Relaxed structures: Pmc21 AlInN2(110) [wurtzite (10-10)] on Fm-3m Li2O(111)

1 cell of AlInN2(110) on 4 of Li2O(111), with [001] along [1-21]; the film is strained by +4.1% and −2.7% in the plane and +0.1% along its normal. The learned potential PET-MAD placed the film on the substrate, for up to three pairs of terminations. DFT then relaxed up to 6 Å on each side of the interface, with the rest of the substrate held and the rest of the film rigid, and the same atoms of each slab alone.

The interface (14 Al, 14 In, 56 Li, 28 N and 28 O atoms), relaxed in r2SCAN+rVV10:
140
Lattice="0 5.5906 0 -6.4555 0 0 0 0 50.4" pbc="T T F"
Li -6.454 1.861 6.782
Li -3.226 1.861 6.782
Li -4.84 4.657 6.782
Li -1.612 4.657 6.782
O -4.839 2.794 7.409
O -1.611 2.794 7.409
O -6.453 5.589 7.409
O -3.225 5.589 7.409
Li -4.837 0.932 8.068
Li -1.61 0.932 8.068
Li -6.451 3.727 8.068
Li -3.223 3.727 8.068
Li -4.841 2.793 9.379
Li -1.613 2.793 9.379
Li -3.227 5.588 9.379
Li 0 5.588 9.379
O -4.837 0.931 10.037
O -1.609 0.931 10.037
O -6.451 3.726 10.037
O -3.223 3.726 10.037
Li -6.454 1.862 10.683
Li -3.227 1.862 10.683
Li -4.84 4.657 10.683
Li -1.613 4.657 10.683
Li -4.842 0.932 11.989
Li -1.614 0.932 11.989
Li -3.228 3.727 11.989
Li 0 3.727 11.989
O -3.228 1.864 12.647
O 0 1.864 12.647
O -4.842 4.659 12.647
O -1.614 4.659 12.647
Li -3.228 0 13.306
Li 0 0 13.306
Li -4.842 2.795 13.306
Li -1.614 2.795 13.306
Li -3.228 1.864 14.624
Li 0 1.864 14.624
Li -4.842 4.659 14.624
Li -1.614 4.659 14.624
O -3.228 0 15.283
O 0 0 15.283
O -4.842 2.795 15.283
O -1.614 2.795 15.283
Li -4.842 0.932 15.942
Li -1.614 0.932 15.942
Li -3.228 3.727 15.942
Li 0 3.727 15.942
Li -3.228 0 17.259
Li 0 0 17.259
Li -4.842 2.795 17.259
Li -1.614 2.795 17.259
O -4.842 0.932 17.918
O -1.614 0.932 17.918
O -3.228 3.727 17.918
O 0 3.727 17.918
Li -3.228 1.864 18.577
Li 0 1.864 18.577
Li -4.842 4.659 18.577
Li -1.614 4.659 18.577
Li -4.881 0.94 19.899
Li -1.577 0.95 19.898
Li -6.45 3.739 19.864
Li -3.229 3.689 19.887
O -3.228 1.84 20.518
O 0 1.851 20.538
O -1.62 4.691 20.547
O -4.836 4.674 20.574
Li -3.225 5.563 21.05
Li -4.894 2.836 21.197
Li -1.55 2.885 21.19
Li -0.007 5.481 21.283
Li -3.197 2.03 22.373
Li -0.02 1.782 22.495
Li -4.799 4.604 22.854
O -1.624 2.805 23.022
Li -1.678 4.686 22.953
O -4.823 2.736 23.05
O -6.426 5.513 23.46
O -3.319 5.327 23.918
Li -4.706 1.243 24.044
Li -6.45 3.311 23.988
Li -3.234 3.33 24.125
Li -1.665 1.547 24.28
In -0.023 0.024 25.648
Al -3.23 0.019 25.713
N -3.087 1.904 25.688
N -0.154 2.163 25.691
N -1.763 4.678 26.445
Al -1.674 2.749 26.609
In -4.796 2.761 26.632
N -4.738 4.976 26.692
In -1.659 0.004 28.433
N -1.735 2.208 28.449
Al -4.824 5.565 28.536
N -4.693 1.882 28.6
N -3.366 4.682 29.348
Al -3.254 2.761 29.436
In -6.409 2.79 29.493
N -6.359 5.005 29.537
N -3.303 2.195 31.261
In -3.242 5.568 31.299
N -6.299 1.909 31.449
Al -6.417 5.579 31.385
N -4.966 4.681 32.208
Al -4.833 2.76 32.278
In -1.551 2.801 32.362
N -1.486 5.018 32.403
N -4.889 2.195 34.119
In -4.828 5.568 34.157
Al -1.547 5.579 34.242
N -1.429 1.909 34.306
Al -6.418 2.76 35.135
N -0.096 4.681 35.066
In -3.137 2.801 35.219
N -3.071 5.018 35.261
N -0.019 2.195 36.976
In -6.414 5.568 37.014
Al -3.133 5.579 37.1
N -3.015 1.909 37.164
N -1.682 4.681 37.924
Al -1.549 2.76 37.993
In -4.723 2.801 38.077
N -4.657 5.018 38.119
N -1.608 2.187 39.829
In -1.554 5.555 39.895
N -4.596 1.892 40.027
Al -4.707 5.554 39.959
Al -3.125 2.774 40.804
N -3.268 4.676 40.797
In -6.318 2.802 40.88
N -6.233 5.006 40.95
N -3.161 2.137 42.666
In -3.178 5.531 42.841
N -6.18 1.854 42.941
Al -6.283 5.508 42.865
Al -4.707 2.877 43.339
In -1.42 2.922 43.622
N -4.872 4.612 43.623
N -1.374 4.954 43.682

The strained slab of Pmc21 AlInN2(110) [wurtzite (10-10)] alone (14 Al, 14 In and 28 N atoms), relaxed in r2SCAN+rVV10:
56
Lattice="0 5.5906 0 -6.4555 0 0 0 0 32" pbc="T T F"
N -0.12 2.176 7.005
In -0.081 0.142 7.054
N -3.077 1.824 7.053
Al -3.249 0.091 7.348
N -1.772 4.66 7.747
Al -1.67 2.723 7.816
In -4.768 2.755 7.841
N -4.799 4.948 8.022
N -1.721 2.223 9.738
In -1.639 0.024 9.797
N -4.684 1.887 9.893
Al -4.835 5.58 9.879
Al -3.247 2.76 10.728
N -3.362 4.69 10.653
In -6.395 2.786 10.783
N -6.352 5.004 10.864
N -3.293 2.208 12.572
In -3.233 5.582 12.61
Al -6.407 0.002 12.696
N -6.289 1.923 12.76
N -4.957 4.695 13.519
Al -4.823 2.773 13.589
In -1.542 2.814 13.673
N -1.476 5.031 13.714
N -4.879 2.208 15.43
In -4.818 5.582 15.468
Al -1.538 0.002 15.553
N -1.419 1.923 15.617
Al -6.409 2.773 16.446
N -0.087 4.695 16.377
In -3.128 2.814 16.531
N -3.062 5.031 16.572
N -0.009 2.208 18.288
In -6.404 5.582 18.325
Al -3.123 0.002 18.411
N -3.005 1.923 18.475
N -1.672 4.695 19.235
Al -1.539 2.773 19.304
In -4.713 2.814 19.388
N -4.648 5.031 19.43
N -1.598 2.2 21.14
In -1.545 5.569 21.206
N -4.587 1.905 21.338
Al -4.697 5.567 21.27
Al -3.116 2.788 22.115
N -3.259 4.69 22.108
In -6.309 2.815 22.191
N -6.224 5.019 22.261
N -3.152 2.151 23.977
Al -6.273 5.522 24.176
In -3.169 5.544 24.152
N -6.17 1.867 24.252
Al -4.697 2.89 24.65
In -1.411 2.936 24.933
N -4.863 4.626 24.934
N -1.365 4.968 24.993
